Relaxed structures from a DFT study of these cases:
- the reaction Zn* + F* + CH4(g) → Zn(CH3)* + HF(g) at the added Zn atom (originally bonded to 5 F) on ZnF2(110) with one added ZnF2 unit
- the reaction Zn(CH3)* + F* → ZnF(CH3)(g) at the added Zn atom (originally bonded to 5 F) on ZnF2(110) with one added ZnF2 unit
- the reaction Zn* + 2 F* → ZnF2(g) at the added Zn atom (originally bonded to 5 F) on ZnF2(110) with one added ZnF2 unit
- the reaction Zn* + 2 F* + CH4(g) → ZnF(CH3)(g) + HF(g) at the added Zn atom (originally bonded to 5 F) on ZnF2(110) with one added ZnF2 unit
- the etch reaction ZnF2(s) + CH4(g) → ZnF(CH3)(g) + HF(g) of bulk ZnF2 (P42/mnm)
- the reaction Zn* + F* + Al(CH3)3(g) → Zn(CH3)* + AlF(CH3)2(g) at the added Zn atom (originally bonded to 5 F) on ZnF2(110) with one added ZnF2 unit
- the reaction Zn* + 2 F* + Al(CH3)3(g) → ZnF(CH3)(g) + AlF(CH3)2(g) at the added Zn atom (originally bonded to 5 F) on ZnF2(110) with one added ZnF2 unit
- the added Zn atom (originally bonded to 5 F) carrying 1 CH3 (the surface has 1 F fewer) on ZnF2(110) with one added ZnF2 unit

They can include metastable forms and reference structures, such as a clean host or a free molecule. Learned potentials proposed many of the starting structures, and made any amorphous part.

A slab (CF97H3Zn49), relaxed in r2SCAN+rVV10 with the first 40 atoms held:
150
Lattice="13.2354 0 0 6.6177 12.4841 0 0 0 30" pbc="T T F"
F 0.038 0 6
F 6.654 0 6
F 6.655 3.121 6
F 13.273 3.121 6
F 6.655 6.242 6
F 13.272 6.242 6
F 6.656 9.364 6
F 13.272 9.363 6
F 4.474 1.561 6.997
F 11.092 1.561 6.997
F 4.474 4.682 6.997
F 11.091 4.682 6.997
F 4.474 7.803 6.997
F 11.091 7.803 6.997
F 11.091 10.924 6.997
F 17.709 10.924 6.997
Zn 6.56 1.561 7.133
Zn 13.178 1.561 7.133
Zn 6.56 4.682 7.133
Zn 13.178 4.682 7.133
Zn 6.56 7.803 7.133
Zn 13.178 7.803 7.133
Zn 6.56 10.924 7.133
Zn 13.178 10.924 7.133
F 2.024 1.561 7.246
F 8.642 1.561 7.245
F 8.642 4.682 7.246
F 15.259 4.682 7.246
F 8.642 7.803 7.246
F 15.259 7.803 7.245
F 8.642 10.924 7.246
F 15.259 10.924 7.246
Zn 3.267 0 7.312
Zn 9.885 0 7.311
Zn 3.267 3.121 7.311
Zn 9.884 3.121 7.311
Zn 9.884 6.242 7.312
Zn 16.502 6.242 7.311
Zn 9.884 9.363 7.312
Zn 16.502 9.363 7.311
F 13.075 0.003 8.558
F 6.462 3.122 8.56
F 13.081 3.126 8.557
F 6.46 6.243 8.562
F 13.079 6.244 8.556
F 6.461 9.362 8.559
F 13.08 9.357 8.552
F 13.074 12.482 8.559
F 3.413 0.005 9.26
F 10.031 -0.001 9.261
F 3.401 3.12 9.266
F 10.028 3.149 9.267
F 3.395 6.243 9.265
F 10.03 6.242 9.286
F 10.035 9.333 9.266
F 16.633 9.363 9.266
F 1.327 1.555 10.429
F 7.936 1.556 10.427
F 14.557 4.683 10.448
F 7.937 10.928 10.422
F 14.563 10.931 10.421
Zn 9.926 1.565 10.533
Zn 13.238 3.111 10.548
F 7.942 4.687 10.459
Zn 13.234 6.238 10.541
F 7.943 7.797 10.459
F 14.556 7.8 10.459
Zn 13.239 9.375 10.534
Zn 9.927 10.921 10.525
Zn 6.618 0.003 10.566
Zn 3.312 1.561 10.563
Zn 6.624 3.123 10.561
Zn 3.312 4.68 10.556
Zn 9.93 4.702 10.619
Zn 6.619 6.242 10.564
Zn 9.932 7.779 10.617
Zn 16.548 7.804 10.556
Zn 6.625 9.362 10.558
Zn 16.547 10.925 10.56
Zn 6.617 12.482 10.561
F 5.296 1.561 10.682
F 11.917 1.558 10.675
F 5.294 4.678 10.671
F 11.928 4.681 10.699
F 5.294 7.806 10.671
F 11.933 7.803 10.71
F 11.918 10.926 10.671
F 18.531 10.923 10.677
F 9.827 0.001 11.848
F 9.816 3.09 11.835
F 9.818 9.395 11.825
F 9.832 12.479 11.845
F 3.211 3.126 11.86
F 9.85 6.242 11.938
F 16.458 6.242 11.854
F 16.449 9.361 11.857
F 13.435 3.078 12.546
F 13.447 9.426 12.535
F 0.16 -0.001 12.564
F 6.754 3.11 12.56
F 6.725 6.24 12.563
F 13.438 6.23 12.569
F 6.754 9.375 12.557
F 13.392 12.48 12.572
F 11.271 4.61 13.73
F 11.275 7.882 13.723
Zn 3.351 0.007 13.795
Zn 3.35 3.126 13.811
Zn 9.977 3.106 13.787
Zn 3.375 6.24 13.8
Zn 13.31 7.841 13.824
Zn 9.972 9.379 13.774
Zn 16.597 9.36 13.807
Zn 16.579 12.477 13.799
F 11.221 1.547 13.888
F 4.594 1.557 13.878
Zn 13.287 4.648 13.909
F 4.588 4.672 13.911
F 4.59 7.806 13.912
F 11.225 10.934 13.888
F 17.827 10.93 13.876
Zn 6.678 1.554 13.991
Zn 13.295 1.556 14.003
Zn 6.701 4.674 13.992
Zn 10.006 6.24 13.972
Zn 6.702 7.804 13.989
F 8.759 7.86 14.045
Zn 6.679 10.924 13.985
Zn 13.294 10.921 14.021
F 8.762 1.541 14.122
F 2.146 1.574 14.137
F 8.762 4.626 14.063
F 15.357 4.706 14.122
F 15.362 7.788 14.105
F 8.766 10.942 14.118
F 15.378 10.901 14.152
F 6.574 3.111 15.125
F 13.22 3.147 15.123
F 6.605 6.239 15.119
F 13.137 6.275 15.125
F 13.18 9.298 15.113
F 6.571 9.368 15.122
F 13.21 12.478 15.145
F 19.834 12.482 15.134
F 10.46 6.303 15.854
Zn 12.013 6.872 16.731
H 13.824 8.004 17.999
C 12.837 7.632 18.272
H 12.241 8.463 18.648
H 12.939 6.89 19.063

A slab (CF97H3Zn49), relaxed in r2SCAN+rVV10 with the first 40 atoms held:
150
Lattice="13.2354 0 0 6.6177 12.4841 0 0 0 30" pbc="T T F"
F 0.038 0 6
F 6.654 0 6
F 6.655 3.121 6
F 13.273 3.121 6
F 6.655 6.242 6
F 13.272 6.242 6
F 6.656 9.364 6
F 13.272 9.363 6
F 4.474 1.561 6.997
F 11.092 1.561 6.997
F 4.474 4.682 6.997
F 11.091 4.682 6.997
F 4.474 7.803 6.997
F 11.091 7.803 6.997
F 11.091 10.924 6.997
F 17.709 10.924 6.997
Zn 6.56 1.561 7.133
Zn 13.178 1.561 7.133
Zn 6.56 4.682 7.133
Zn 13.178 4.682 7.133
Zn 6.56 7.803 7.133
Zn 13.178 7.803 7.133
Zn 6.56 10.924 7.133
Zn 13.178 10.924 7.133
F 2.024 1.561 7.246
F 8.642 1.561 7.245
F 8.642 4.682 7.246
F 15.259 4.682 7.246
F 8.642 7.803 7.246
F 15.259 7.803 7.245
F 8.642 10.924 7.246
F 15.259 10.924 7.246
Zn 3.267 0 7.312
Zn 9.885 0 7.311
Zn 3.267 3.121 7.311
Zn 9.884 3.121 7.311
Zn 9.884 6.242 7.312
Zn 16.502 6.242 7.311
Zn 9.884 9.363 7.312
Zn 16.502 9.363 7.311
F 6.458 6.267 8.546
F 19.688 12.462 8.541
F 6.463 3.119 8.552
F 13.08 3.122 8.553
F 13.082 6.246 8.551
F 6.465 9.362 8.565
F 13.083 9.363 8.55
F 13.075 12.48 8.554
F 3.401 3.118 9.259
F 10.018 3.143 9.261
F 3.427 6.254 9.267
F 9.976 6.284 9.294
F 9.963 9.334 9.294
F 16.683 9.365 9.267
F 9.989 12.45 9.267
F 16.671 12.475 9.264
F 7.939 1.541 10.423
F 1.318 1.584 10.388
F 7.93 4.658 10.412
F 14.568 4.689 10.418
F 14.576 7.808 10.423
F 14.576 10.927 10.408
Zn 13.233 0.035 10.499
Zn 3.305 1.559 10.542
Zn 9.922 1.565 10.541
Zn 6.617 6.207 10.502
Zn 13.233 6.248 10.541
Zn 13.24 9.368 10.54
F 7.898 10.912 10.538
F 11.91 1.579 10.63
Zn 6.617 3.1 10.563
Zn 13.233 3.14 10.565
Zn 3.306 4.68 10.562
F 5.285 4.653 10.609
Zn 9.923 4.704 10.593
F 7.902 7.819 10.588
Zn 16.552 7.802 10.559
Zn 6.61 9.364 10.552
Zn 9.924 10.9 10.594
Zn 16.551 10.926 10.56
Zn 13.233 12.474 10.556
F 5.29 1.545 10.659
F 11.918 4.692 10.661
F 5.316 7.82 10.735
Zn 9.93 7.801 10.708
F 11.927 7.811 10.669
F 11.918 10.92 10.662
F 18.552 10.917 10.741
F 3.164 0.028 11.831
F 9.816 3.09 11.829
F 3.215 3.124 11.855
F 9.8 6.198 11.92
F 16.513 6.251 11.869
F 9.818 9.41 11.916
F 16.486 9.365 11.859
F 16.497 12.473 11.864
F 0.118 0.16 12.486
F 6.653 6.071 12.48
F 13.48 6.224 12.521
F 13.49 9.402 12.522
F 13.416 12.477 12.55
F 6.726 3.077 12.566
F 13.41 3.13 12.566
F 6.627 9.39 12.769
F 11.268 7.798 13.539
F 11.242 4.6 13.749
Zn 6.69 7.618 13.706
Zn 6.682 11.113 13.732
Zn 3.324 0.008 13.79
Zn 3.333 3.128 13.812
Zn 9.961 3.114 13.788
Zn 3.37 6.241 13.826
F 8.625 7.834 13.847
Zn 13.27 7.807 13.849
Zn 16.563 9.362 13.805
F 11.214 11.015 13.752
Zn 16.583 12.479 13.822
F 11.215 1.539 13.914
F 4.574 1.571 13.876
F 4.591 4.683 13.94
Zn 6.661 1.528 13.986
Zn 13.282 1.641 14.032
Zn 6.687 4.604 14.044
F 8.716 4.615 14.042
Zn 13.26 4.717 13.998
Zn 9.992 6.249 13.971
F 4.654 7.85 13.969
Zn 10.017 9.351 13.955
Zn 13.253 10.916 13.983
F 17.88 10.886 13.972
F 8.655 10.97 14.012
F 8.755 1.546 14.105
F 2.12 1.569 14.136
F 15.368 4.694 14.117
F 15.404 7.789 14.105
F 15.397 10.923 14.134
F 6.582 6.273 15.059
F 13.166 6.312 15.087
F 13.161 9.319 15.069
F 13.225 12.46 15.128
F 19.805 12.466 15.07
F 6.556 3.06 15.165
F 13.222 3.174 15.17
F 10.265 6.452 15.828
F 10.234 9.205 15.825
Zn 11.293 7.83 16.728
H 13.54 7.669 17.768
C 12.55 7.885 18.17
H 12.567 8.871 18.633
H 12.314 7.139 18.93

A slab (CF97H3Zn49), relaxed in r2SCAN+rVV10 with the first 40 atoms held:
150
Lattice="13.2354 0 0 6.6177 12.4841 0 0 0 30" pbc="T T F"
F 0.038 0 6
F 6.654 0 6
F 6.655 3.121 6
F 13.273 3.121 6
F 6.655 6.242 6
F 13.272 6.242 6
F 6.656 9.364 6
F 13.272 9.363 6
F 4.474 1.561 6.997
F 11.092 1.561 6.997
F 4.474 4.682 6.997
F 11.091 4.682 6.997
F 4.474 7.803 6.997
F 11.091 7.803 6.997
F 11.091 10.924 6.997
F 17.709 10.924 6.997
Zn 6.56 1.561 7.133
Zn 13.178 1.561 7.133
Zn 6.56 4.682 7.133
Zn 13.178 4.682 7.133
Zn 6.56 7.803 7.133
Zn 13.178 7.803 7.133
Zn 6.56 10.924 7.133
Zn 13.178 10.924 7.133
F 2.024 1.561 7.246
F 8.642 1.561 7.245
F 8.642 4.682 7.246
F 15.259 4.682 7.246
F 8.642 7.803 7.246
F 15.259 7.803 7.245
F 8.642 10.924 7.246
F 15.259 10.924 7.246
Zn 3.267 0 7.312
Zn 9.885 0 7.311
Zn 3.267 3.121 7.311
Zn 9.884 3.121 7.311
Zn 9.884 6.242 7.312
Zn 16.502 6.242 7.311
Zn 9.884 9.363 7.312
Zn 16.502 9.363 7.311
F 13.072 3.098 8.543
F 6.462 9.386 8.547
F 6.457 0.001 8.554
F 13.076 0.003 8.555
F 6.457 3.115 8.554
F 6.472 6.243 8.559
F 13.086 6.244 8.552
F 13.083 9.368 8.552
F 10.067 0.005 9.266
F 3.366 3.107 9.267
F 10.046 3.129 9.266
F 3.39 6.242 9.263
F 10 6.271 9.287
F 9.97 9.349 9.294
F 16.655 9.376 9.268
F 9.97 12.463 9.27
F 7.943 1.552 10.419
F 14.563 4.698 10.387
F 14.564 7.819 10.441
F 14.571 10.939 10.414
Zn 13.217 0.002 10.537
F 1.284 1.544 10.512
Zn 3.3 1.557 10.545
Zn 9.928 1.565 10.541
Zn 13.23 3.156 10.501
F 7.931 4.659 10.454
F 7.935 7.784 10.47
Zn 6.612 9.33 10.502
Zn 13.229 9.38 10.543
F 7.894 10.948 10.546
Zn 6.615 0.002 10.555
Zn 6.612 3.108 10.555
Zn 3.304 4.683 10.563
F 5.28 4.658 10.64
Zn 9.92 4.705 10.59
F 11.918 4.693 10.633
Zn 6.615 6.221 10.569
Zn 13.228 6.257 10.553
F 5.283 7.782 10.603
Zn 16.54 7.803 10.563
Zn 9.92 10.901 10.594
Zn 16.545 10.925 10.56
F 5.284 1.551 10.656
Zn 9.923 7.802 10.711
F 11.921 7.819 10.668
F 11.914 10.937 10.658
F 18.544 10.951 10.723
F 11.939 1.55 10.755
F 3.177 0.031 11.835
F 9.863 3.079 11.841
F 9.856 0 11.858
F 3.189 3.117 11.861
F 9.847 6.19 11.915
F 16.469 6.243 11.863
F 9.8 9.422 11.926
F 16.516 9.375 11.87
F 13.432 3.249 12.484
F 13.46 6.225 12.542
F 6.631 9.254 12.481
F 13.471 9.429 12.523
F 6.791 0.02 12.552
F 6.719 3.074 12.551
F 6.643 6.187 12.563
F 0.061 0.014 12.779
F 11.287 7.806 13.55
Zn 13.276 1.746 13.731
Zn 6.698 10.75 13.742
Zn 3.343 0.008 13.784
Zn 3.306 3.134 13.816
Zn 9.967 3.114 13.802
F 11.263 4.575 13.79
Zn 3.355 6.246 13.819
F 8.672 7.809 13.814
Zn 16.61 9.361 13.826
F 11.212 11.001 13.754
Zn 16.555 12.473 13.803
F 4.531 1.583 13.941
F 4.565 4.673 13.905
Zn 13.275 7.831 13.867
F 11.273 1.496 13.976
Zn 6.656 1.553 13.978
F 8.726 4.617 14.006
Zn 6.679 4.652 13.994
Zn 9.991 6.253 13.964
Zn 6.7 7.728 14.034
F 4.599 7.813 13.963
Zn 9.997 9.343 13.973
Zn 13.253 10.922 13.983
F 17.892 10.976 13.978
F 2.042 1.547 14.091
F 8.786 1.556 14.116
Zn 13.259 4.763 14.051
F 15.373 7.804 14.08
F 15.404 10.898 14.131
F 8.643 11.053 14.078
F 15.347 4.692 14.157
F 6.568 3.092 15.125
F 13.236 3.088 15.079
F 13.178 6.34 15.134
F 13.169 9.341 15.089
F 6.599 9.395 15.071
F 13.238 12.481 15.112
F 6.562 6.19 15.161
F 10.293 6.428 15.824
F 10.254 9.209 15.836
Zn 11.276 7.82 16.747
H 13.499 8.016 17.842
C 12.489 7.871 18.227
H 12.461 6.939 18.791
H 12.252 8.698 18.897
